Relaxed structures: SrAg4Zn

In SrAg4Zn, one Ag atom in 24 (8-fold site) was replaced by Cu or Pd. All runs used one cell of 36 atoms, in which the atoms and the lattice relaxed.

SrAg4Zn (P-6m2), relaxed in r2SCAN+rVV10:
{"group": "P-6m2", "cell": {"a": 5.716, "c": 4.38}, "sites": [["Ag", "1e", "2/3", "1/3", 0], ["Ag", "3k", 0.0057, 0.5028, 0.5], ["Sr", "1a", 0, 0, 0], ["Zn", "1c", "1/3", "2/3", 0]]}

Cu substituting for Ag (8-fold site) in SrAg4Zn (P-6m2), 1 in 24, relaxed in r2SCAN:
{"group": "C2", "cell": {"a": 17.361, "b": 9.877, "c": 10.496, "beta": 123.42}, "sites": [["Ag", "2b", 0, 0.7464, 0.5], ["Ag", "4c", 0.0812, 0.4995, 0.4963], ["Ag", "4c", 0.0815, 0.012, 0.999], ["Ag", "4c", 0.082, 0.4014, 0.2457], ["Ag", "4c", 0.0833, 0.9172, 0.7504], ["Ag", "4c", 0.0842, 0.4939, 0.9994], ["Ag", "4c", 0.085, 0.001, 0.4983], ["Ag", "4c", 0.1637, 0.7471, 0.0003], ["Ag", "4c", 0.1695, 0.2461, 0.506], ["Ag", "4c", 0.2483, 0.5018, 0.0004], ["Ag", "4c", 0.2489, 0.9201, 0.2485], ["Ag", "4c", 0.25, 0.0005, 0.5025], ["Cu", "2a", 0, 0.2458, 0], ["Sr", "4c", 0.0829, 0.7503, 0.249], ["Sr", "4c", 0.0851, 0.2502, 0.7507], ["Sr", "4c", 0.2489, 0.7505, 0.7508], ["Zn", "4c", 0.0824, 0.0965, 0.2462], ["Zn", "4c", 0.0835, 0.5834, 0.7501], ["Zn", "4c", 0.2489, 0.5825, 0.2483]]}

Cu substituting for Ag (8-fold site) in SrAg4Zn (P-6m2), 1 in 24, relaxed in PBEsol:
{"group": "C2", "cell": {"a": 17.088, "b": 9.741, "c": 10.418, "beta": 123.11}, "sites": [["Ag", "2b", 0, 0.7466, 0.5], ["Ag", "4c", 0.0814, 0.4994, 0.4969], ["Ag", "4c", 0.0816, 0.0119, 0.9992], ["Ag", "4c", 0.0821, 0.4027, 0.2462], ["Ag", "4c", 0.083, 0.9171, 0.7505], ["Ag", "4c", 0.0842, 0.4937, 0.9996], ["Ag", "4c", 0.0849, 0.0008, 0.499], ["Ag", "4c", 0.1638, 0.7475, 0.0003], ["Ag", "4c", 0.1692, 0.2465, 0.5055], ["Ag", "4c", 0.2486, 0.5017, 0.0004], ["Ag", "4c", 0.2488, 0.9199, 0.2486], ["Ag", "4c", 0.25, 0.0002, 0.5025], ["Cu", "2a", 0, 0.2471, 0], ["Sr", "4c", 0.083, 0.7501, 0.2489], ["Sr", "4c", 0.0851, 0.2501, 0.7506], ["Sr", "4c", 0.2488, 0.7506, 0.7505], ["Zn", "4c", 0.0827, 0.095, 0.2471], ["Zn", "4c", 0.0835, 0.5833, 0.7502], ["Zn", "4c", 0.249, 0.5826, 0.2483]]}

Cu substituting for Ag (8-fold site) in SrAg4Zn (P-6m2), 1 in 24, relaxed in r2SCAN+rVV10:
{"group": "C2", "cell": {"a": 17.209, "b": 9.804, "c": 10.444, "beta": 123.27}, "sites": [["Ag", "2b", 0, 0.7465, 0.5], ["Ag", "4c", 0.0812, 0.4995, 0.4965], ["Ag", "4c", 0.0815, 0.012, 0.999], ["Ag", "4c", 0.0821, 0.402, 0.246], ["Ag", "4c", 0.0832, 0.9172, 0.7504], ["Ag", "4c", 0.0842, 0.4936, 0.9994], ["Ag", "4c", 0.0849, 0.0009, 0.4985], ["Ag", "4c", 0.1636, 0.7473, 0.0004], ["Ag", "4c", 0.1694, 0.2463, 0.5059], ["Ag", "4c", 0.2484, 0.5018, 0.0004], ["Ag", "4c", 0.2488, 0.9201, 0.2485], ["Ag", "4c", 0.25, 0.0005, 0.5025], ["Cu", "2a", 0, 0.2463, 0], ["Sr", "4c", 0.0829, 0.7502, 0.2488], ["Sr", "4c", 0.0851, 0.2502, 0.7506], ["Sr", "4c", 0.2488, 0.7505, 0.7506], ["Zn", "4c", 0.0826, 0.0956, 0.2465], ["Zn", "4c", 0.0835, 0.5834, 0.7502], ["Zn", "4c", 0.2489, 0.5824, 0.2483]]}

Cu substituting for Ag (8-fold site) in SrAg4Zn (P-6m2), 1 in 24, relaxed in HSE06:
{"group": "C2", "cell": {"a": 17.545, "b": 9.978, "c": 10.634, "beta": 123.35}, "sites": [["Ag", "2b", 0, 0.7466, 0.5], ["Ag", "4c", 0.0814, 0.4995, 0.4969], ["Ag", "4c", 0.0815, 0.0107, 0.9993], ["Ag", "4c", 0.0818, 0.4031, 0.2458], ["Ag", "4c", 0.0831, 0.9171, 0.7504], ["Ag", "4c", 0.0843, 0.4947, 0.9998], ["Ag", "4c", 0.085, 0.0008, 0.499], ["Ag", "4c", 0.1643, 0.7474, 0.0002], ["Ag", "4c", 0.169, 0.2464, 0.5047], ["Ag", "4c", 0.2485, 0.5016, 0.0004], ["Ag", "4c", 0.2491, 0.9193, 0.2487], ["Ag", "4c", 0.25, 0.0003, 0.5024], ["Cu", "2a", 0, 0.2465, 0], ["Sr", "4c", 0.0831, 0.7502, 0.2492], ["Sr", "4c", 0.0849, 0.2501, 0.7504], ["Sr", "4c", 0.249, 0.7505, 0.7506], ["Zn", "4c", 0.0825, 0.0949, 0.247], ["Zn", "4c", 0.0835, 0.5835, 0.7501], ["Zn", "4c", 0.2493, 0.5832, 0.2487]]}

Pd substituting for Ag (8-fold site) in SrAg4Zn (P-6m2), 1 in 24, relaxed in r2SCAN:
{"group": "C2", "cell": {"a": 17.301, "b": 9.955, "c": 10.483, "beta": 123.36}, "sites": [["Ag", "2b", 0, 0.7472, 0.5], ["Ag", "4c", 0.0816, 0.5016, 0.499], ["Ag", "4c", 0.0819, 0.0012, 0.9993], ["Ag", "4c", 0.084, 0.002, 0.4967], ["Ag", "4c", 0.084, 0.4977, 0.999], ["Ag", "4c", 0.0843, 0.4146, 0.2499], ["Ag", "4c", 0.0855, 0.9162, 0.7498], ["Ag", "4c", 0.1648, 0.746, 0.9998], ["Ag", "4c", 0.1671, 0.247, 0.501], ["Ag", "4c", 0.2478, 0.002, 0.498], ["Ag", "4c", 0.2478, 0.5012, 0.9997], ["Ag", "4c", 0.2491, 0.4159, 0.7504], ["Pd", "2a", 0, 0.2438, 0], ["Sr", "4c", 0.0829, 0.2503, 0.7548], ["Sr", "4c", 0.0832, 0.7511, 0.2504], ["Sr", "4c", 0.2462, 0.2498, 0.2438], ["Zn", "4c", 0.0819, 0.0905, 0.2446], ["Zn", "4c", 0.0838, 0.5842, 0.7497], ["Zn", "4c", 0.2496, 0.0833, 0.7499]]}

Pd substituting for Ag (8-fold site) in SrAg4Zn (P-6m2), 1 in 24, relaxed in PBEsol:
{"group": "C2", "cell": {"a": 17.076, "b": 9.828, "c": 10.393, "beta": 123.19}, "sites": [["Ag", "2b", 0, 0.7474, 0.5], ["Ag", "4c", 0.0818, 0.5014, 0.4991], ["Ag", "4c", 0.082, 0.0015, 0.9993], ["Ag", "4c", 0.084, 0.0017, 0.4972], ["Ag", "4c", 0.084, 0.4978, 0.9991], ["Ag", "4c", 0.0842, 0.4149, 0.2499], ["Ag", "4c", 0.0851, 0.9163, 0.7498], ["Ag", "4c", 0.165, 0.7463, 0.9999], ["Ag", "4c", 0.167, 0.2473, 0.5008], ["Ag", "4c", 0.248, 0.0018, 0.4983], ["Ag", "4c", 0.2481, 0.501, 0.9997], ["Ag", "4c", 0.2492, 0.416, 0.7504], ["Pd", "2a", 0, 0.2448, 0], ["Sr", "4c", 0.0831, 0.2503, 0.755], ["Sr", "4c", 0.0832, 0.7509, 0.2503], ["Sr", "4c", 0.2463, 0.2498, 0.2436], ["Zn", "4c", 0.0821, 0.0897, 0.2455], ["Zn", "4c", 0.0838, 0.584, 0.7497], ["Zn", "4c", 0.2496, 0.0832, 0.7497]]}

Pd substituting for Ag (8-fold site) in SrAg4Zn (P-6m2), 1 in 24, relaxed in r2SCAN+rVV10:
{"group": "C2", "cell": {"a": 17.17, "b": 9.881, "c": 10.429, "beta": 123.27}, "sites": [["Ag", "2b", 0, 0.7473, 0.5], ["Ag", "4c", 0.0817, 0.5015, 0.499], ["Ag", "4c", 0.0819, 0.001, 0.9993], ["Ag", "4c", 0.084, 0.0019, 0.4969], ["Ag", "4c", 0.084, 0.498, 0.999], ["Ag", "4c", 0.0843, 0.415, 0.2499], ["Ag", "4c", 0.0854, 0.9162, 0.7498], ["Ag", "4c", 0.165, 0.7461, 0.9999], ["Ag", "4c", 0.167, 0.2472, 0.5007], ["Ag", "4c", 0.2478, 0.002, 0.4981], ["Ag", "4c", 0.2479, 0.501, 0.9996], ["Ag", "4c", 0.2491, 0.4158, 0.7503], ["Pd", "2a", 0, 0.2442, 0], ["Sr", "4c", 0.083, 0.2503, 0.7547], ["Sr", "4c", 0.0832, 0.751, 0.2504], ["Sr", "4c", 0.2463, 0.2497, 0.2438], ["Zn", "4c", 0.082, 0.0899, 0.245], ["Zn", "4c", 0.0838, 0.5842, 0.7496], ["Zn", "4c", 0.2495, 0.0833, 0.7498]]}

Pd substituting for Ag (8-fold site) in SrAg4Zn (P-6m2), 1 in 24, relaxed in HSE06:
{"group": "C2", "cell": {"a": 17.479, "b": 10.05, "c": 10.612, "beta": 123.26}, "sites": [["Ag", "2a", 0, 0.2474, 0], ["Ag", "4c", 0.0818, 0.0014, 0.9989], ["Ag", "4c", 0.0822, 0.501, 0.4993], ["Ag", "4c", 0.0838, 0.502, 0.9964], ["Ag", "4c", 0.0839, 0.997, 0.4989], ["Ag", "4c", 0.0842, 0.9141, 0.7497], ["Ag", "4c", 0.0856, 0.4161, 0.2497], ["Ag", "4c", 0.1646, 0.2461, 0.4996], ["Ag", "4c", 0.1672, 0.7472, 0.0009], ["Ag", "4c", 0.2478, 0.5018, 0.9979], ["Ag", "4c", 0.248, 0.0012, 0.4997], ["Ag", "4c", 0.2489, 0.9156, 0.2505], ["Pd", "2b", 0, 0.7433, 0.5], ["Sr", "4c", 0.083, 0.7505, 0.2555], ["Sr", "4c", 0.0832, 0.2512, 0.7505], ["Sr", "4c", 0.2459, 0.7499, 0.7429], ["Zn", "4c", 0.0815, 0.5916, 0.7436], ["Zn", "4c", 0.0839, 0.0843, 0.2497], ["Zn", "4c", 0.2495, 0.5835, 0.2499]]}
